Relaxed structures from a DFT study of these cases:
- bulk tetragonal (P4mm) PbTiO3; stress-free
- bulk cubic perovskite SrRuO3; stress-free
- a shorted capacitor of tetragonal (P4mm) PbTiO3 (001) between SrO-ended SrRuO3(001) electrodes; 21 cation planes thick, ending in TiO2, cubic perovskite SrRuO3 strained to fit the film, abrupt single-domain model

They can include metastable forms, forms that only their symmetry keeps from distorting, and reference structures, such as a clean host or a free molecule. Many lattices were held, and may come from another functional. Learned potentials proposed many of the starting structures, and made any amorphous part.

A periodic stack of film and electrode (42 O, 10 Pb, 3 Ru, 4 Sr and 11 Ti atoms), relaxed in r2SCAN+rVV10 with its third lattice vector free:
70
Lattice="3.8785 0 0 0 3.8785 0 0 0 56.2306" pbc="T T T"
Pb 0 0 0.059
O 1.939 0 1.822
O 0 1.939 1.822
Ti 1.939 1.939 2.016
O 1.939 1.939 3.861
Pb 0 0 4.086
O 1.939 0 5.845
O 0 1.939 5.845
Ti 1.939 1.939 6.038
O 1.939 1.939 7.883
Pb 0 0 8.109
O 1.939 0 9.867
O 0 1.939 9.867
Ti 1.939 1.939 10.059
O 1.939 1.939 11.904
Pb 0 0 12.131
O 1.939 0 13.888
O 0 1.939 13.888
Ti 1.939 1.939 14.08
O 1.939 1.939 15.925
Pb 0 0 16.152
O 1.939 0 17.909
O 0 1.939 17.909
Ti 1.939 1.939 18.101
O 1.939 1.939 19.946
Pb 0 0 20.173
O 1.939 0 21.93
O 0 1.939 21.93
Ti 1.939 1.939 22.123
O 1.939 1.939 23.968
Pb 0 0 24.195
O 1.939 0 25.952
O 0 1.939 25.952
Ti 1.939 1.939 26.144
O 1.939 1.939 27.989
Pb 0 0 28.216
O 1.939 0 29.973
O 0 1.939 29.973
Ti 1.939 1.939 30.165
O 1.939 1.939 32.01
Pb 0 0 32.237
O 1.939 0 33.994
O 0 1.939 33.994
Ti 1.939 1.939 34.183
O 1.939 1.939 36.028
Pb 0 0 36.259
O 1.939 0 38.039
O 0 1.939 38.039
Ti 1.939 1.939 38.192
O 1.939 1.939 40.007
Sr 0 0 40.236
O 1.939 0 41.988
O 0 1.939 41.988
Ru 1.939 1.939 42.078
Sr 0 0 44.137
O 1.939 1.939 44.053
O 1.939 0 46.058
O 0 1.939 46.058
Ru 1.939 1.939 46.099
O 1.939 1.939 48.07
Sr 0 0 48.151
O 1.939 0 50.072
O 0 1.939 50.072
Ru 1.939 1.939 50.161
O 1.939 1.939 52.08
Sr 0 0 52.286
O 1.939 0 54.018
O 0 1.939 54.018
Ti 1.939 1.939 54.228
O 1.939 1.939 56.067
